Relaxed structures from a DFT study of a free-standing (001) film of 4 cation layers cut from non-polar orthorhombic (Pbcn) HfO2; indexed on a 4.9 × 5.7 × 5.2 Å cell, bare

They can include metastable forms, forms that only their symmetry keeps from distorting, and reference structures, such as a clean host or a free molecule. Many lattices were held, and may come from another functional. Learned potentials proposed many of the starting structures, and made any amorphous part.

A film (8 Hf and 16 O atoms), relaxed in r2SCAN+rVV10:
24
Lattice="4.8995 0 0 0 5.7082 0 0 0 23.5" pbc="T T F"
O 3.722 2.432 7
O 3.594 5.287 7.003
Hf 4.68 0.974 7.875
Hf 2.637 3.826 7.875
O 1.377 2.195 8.641
O 1.04 5.049 8.64
O 3.8 0.686 9.625
O 3.518 3.539 9.624
Hf 2.342 1.871 10.425
Hf 0.075 4.726 10.425
O 1.082 0.612 11.356
O 1.336 3.467 11.355
O 3.531 2.228 12.145
O 3.785 5.082 12.144
Hf 4.792 0.969 13.075
Hf 2.525 3.823 13.075
O 1.349 2.156 13.876
O 1.068 5.009 13.875
O 3.828 0.645 14.86
O 3.491 3.499 14.858
Hf 2.231 1.868 15.625
Hf 0.187 4.721 15.625
O 1.273 0.407 16.497
O 1.147 3.263 16.5
